Relaxed surfaces of K2Th2O5 (C2/m)

Miller indices refer to the conventional cell with roughly a = 14.4 Å, b = 3.6 Å, c = 8.9 Å, beta = 130.4°. A slab's termination, or an adsorbate's site, needn't be the most stable one. Unless it was free, the lattice is the bulk crystal's, which may come from another functional.

A (11-2) slab (8 K, 20 O and 8 Th atoms), relaxed in r2SCAN:
36
Lattice="7.4579 0 0 -0.167 8.821 0 0 0 24.747" pbc="T T F"
O 2.976 7.844 7.752
K 6.111 3.239 8.051
K 1.095 5.988 8.145
Th 2.084 0.935 8.206
O -0.054 8.707 8.183
O 5.843 5.885 8.335
Th 5.208 7.89 8.344
O 1.297 3.074 8.605
O 4.385 1.323 8.669
O 2.166 1.074 10.445
O 5.033 8.071 10.591
Th 1.178 3.26 10.892
K 5.302 5.258 10.859
Th 4.5 1.414 11.022
O 6.575 2.321 10.992
K 0.211 8.117 11.189
O 0.491 5.381 11.432
O 3.467 3.479 11.459
O 4.265 1.42 13.315
O 1.29 3.322 13.288
K 4.378 7.506 13.558
Th 0.256 5.387 13.725
O 5.639 4.48 13.755
K 6.913 1.543 13.887
Th 3.579 3.541 13.855
O 7.014 7.551 14.156
O 2.59 5.728 14.302
O 3.459 3.727 16.142
O 0.371 5.478 16.078
O 6.371 0.917 16.412
Th 6.839 7.732 16.403
Th 2.672 5.867 16.541
K 3.661 0.813 16.602
O 4.643 6.915 16.564
K 6.103 3.562 16.696
O 1.614 7.779 16.995

A (001) slab (4 K, 10 O and 4 Th atoms), relaxed in r2SCAN:
18
Lattice="3.665 0 0 1.8325 7.2292 0 0 0 27.1699" pbc="T T F"
K 3.665 1.989 7.985
O 1.833 6.673 8.093
Th 3.665 6.337 9.368
O 3.665 3.961 9.562
O 1.833 1.336 10.033
O 1.833 5.772 10.818
Th 1.833 3.424 10.968
O 3.665 3.107 12.365
K 3.665 0.434 12.579
K 1.833 3.23 14.591
O 1.833 0.557 14.805
Th 3.665 0.24 16.201
O 1.833 5.121 16.352
O 3.665 2.328 17.137
O 3.665 6.932 17.608
Th 3.665 4.556 17.802
O 1.833 4.22 19.077
K 1.833 1.675 19.185

A (20-1) slab (4 K, 10 O and 4 Th atoms), relaxed in r2SCAN:
18
Lattice="3.665 0 0 -1.8325 6.9004 0 0 0 28.2878" pbc="T T F"
O 0 6.776 8.023
Th 0 1.034 8.638
O 1.833 2.465 8.998
K 0 4.544 9.251
O 0 0.306 10.721
K 1.833 2.235 11.756
O 0 4.543 11.953
Th 1.833 5.829 12.549
O 1.833 0.166 13.408
O 1.833 5.455 14.88
Th 0 6.692 15.739
O 0 1.078 16.335
K 1.833 3.386 16.532
O 0 5.315 17.566
K 0 1.077 19.037
O 1.833 3.156 19.29
Th 0 4.587 19.65
O 1.833 5.746 20.265

A (40-1) slab (8 K, 20 O and 8 Th atoms), relaxed in r2SCAN:
36
Lattice="3.665 0 0 1.8325 14.4017 0 0 0 28.1015" pbc="T T F"
O 1.833 1.063 7.81
Th 1.833 14.06 8.009
O 3.665 12.714 8.097
K 1.833 10.194 8.793
K 1.833 6.363 8.907
O 3.665 8.278 9.258
O 3.665 3.652 9.681
O 3.665 0.704 9.944
Th 1.833 2.328 9.939
Th 3.665 8.311 11.424
O 1.833 6.868 11.547
O 1.833 9.851 11.46
K 3.665 4.838 12.136
O 1.833 2.299 12.15
K 1.833 14.221 12.383
O 3.665 12.238 13.335
O 3.665 9.372 13.616
Th 1.833 10.83 13.58
Th 1.833 2.378 14.522
O 3.665 3.836 14.486
O 3.665 0.97 14.766
K 3.665 13.389 15.719
K 3.665 8.37 15.965
O 1.833 10.909 15.951
O 1.833 3.357 16.642
O 1.833 6.34 16.555
Th 3.665 4.897 16.678
Th 1.833 10.88 18.162
O 3.665 12.504 18.158
O 3.665 9.556 18.421
O 3.665 4.93 18.844
K 1.833 6.845 19.194
K 1.833 3.014 19.309
O 3.665 0.494 20.005
Th 3.665 13.549 20.093
O 1.833 12.145 20.292

A (111) slab (8 K, 20 O and 8 Th atoms), relaxed in r2SCAN:
36
Lattice="7.4579 0 0 2.5347 8.4507 0 0 0 26.706" pbc="T T F"
O 5.816 4.267 7.762
Th 3.834 4.824 8.256
K 1.841 1.133 8.863
O 1.948 3.848 8.891
O 3.843 6.918 8.94
K 8.768 7.841 9.418
O 6.995 1.835 9.745
Th 7.11 3.942 9.706
O 4.73 4.509 10.234
O 7.015 6.26 10.583
Th 4.747 6.746 11.131
K 2.934 3.202 11.594
O 2.46 0.475 11.753
O 2.695 6.282 11.936
O 7.836 3.888 11.989
K 7.329 1.244 12.271
Th 8.038 6.007 12.716
O 5.762 6.513 13.199
O 8 8.286 13.507
Th 3.19 0.341 13.99
K 3.898 5.105 14.435
O 3.391 2.46 14.717
O 1.074 0.067 14.77
O 8.767 5.873 14.953
K 8.293 3.146 15.112
Th 9.015 8.053 15.575
O 4.212 0.089 16.123
O 6.497 1.84 16.472
Th 4.117 2.407 17
O 4.232 4.513 16.961
K 4.994 6.958 17.288
O 1.822 2.501 17.815
K 1.928 5.215 17.843
O 2.461 7.881 17.766
Th 7.393 1.524 18.45
O 5.411 2.081 18.944

A (30-2) slab (10 K, 25 O and 10 Th atoms), relaxed in r2SCAN:
45
Lattice="3.665 0 0 0 23.1036 0 0 0 29.4824" pbc="T T F"
O 0 7.29 7.885
K 0 4.926 8.787
Th 1.833 8.154 8.891
O 0 9.331 9.769
O 1.833 13.846 10.098
O 1.833 6.544 10.4
K 1.833 11.346 10.673
O 0 3.924 11.097
Th 0 14.727 11.08
O 1.833 15.943 11.906
Th 1.833 4.842 12.04
O 0 20.485 12.197
K 0 8.299 12.282
O 0 13.24 12.723
K 0 17.951 12.842
O 0 5.853 13.206
O 1.833 10.363 13.192
Th 1.833 21.309 13.21
Th 0 11.446 14.134
O 0 22.475 14.112
O 1.833 3.887 14.197
K 1.833 14.888 14.422
O 1.833 19.695 14.741
K 1.833 1.399 15.061
Th 0 4.84 15.349
O 1.833 12.399 15.285
O 0 16.916 15.37
O 1.833 5.923 16.29
O 0 10.434 16.276
Th 1.833 18.081 16.272
K 0 21.44 16.64
O 0 3.047 16.76
K 0 7.988 17.2
O 0 18.905 17.286
Th 1.833 11.445 17.442
O 1.833 0.344 17.577
Th 0 1.56 18.403
O 0 12.362 18.386
K 1.833 4.941 18.81
O 1.833 9.742 19.083
O 1.833 2.44 19.385
O 0 6.955 19.714
Th 1.833 8.132 20.591
K 0 11.361 20.696
O 0 8.997 21.597

A (40-3) slab (8 K, 20 O and 8 Th atoms), relaxed in r2SCAN:
36
Lattice="3.665 0 0 -1.8325 16.6745 0 0 0 29.585" pbc="T T F"
O 0 7.338 7.881
K 0 4.875 8.471
Th 1.833 8.055 8.999
O 0 9.101 10.027
O 1.833 6.25 10.269
O 0 3.561 10.621
O 1.833 13.539 10.927
K 1.833 10.985 11.201
Th 1.833 4.346 11.676
Th 0 14.27 12.025
K 0 7.741 12.379
O 0 5.197 12.962
O 1.833 15.349 13.019
O 0 12.553 13.433
O 1.833 9.652 13.558
O 1.833 3.123 13.693
K 1.833 0.549 14.22
Th 0 10.608 14.626
Th 0 3.92 14.959
K 1.833 13.98 15.365
O 1.833 11.406 15.892
O 1.833 4.876 16.027
O 0 1.976 16.152
O 0 9.332 16.623
O 0 15.854 16.566
K 0 6.788 17.206
Th 0 0.258 17.56
Th 1.833 10.183 17.909
K 1.833 3.544 18.384
O 1.833 0.99 18.658
O 0 10.968 18.964
O 1.833 8.279 19.316
O 0 5.428 19.558
Th 1.833 6.473 20.586
K 0 9.654 21.114
O 0 7.19 21.704
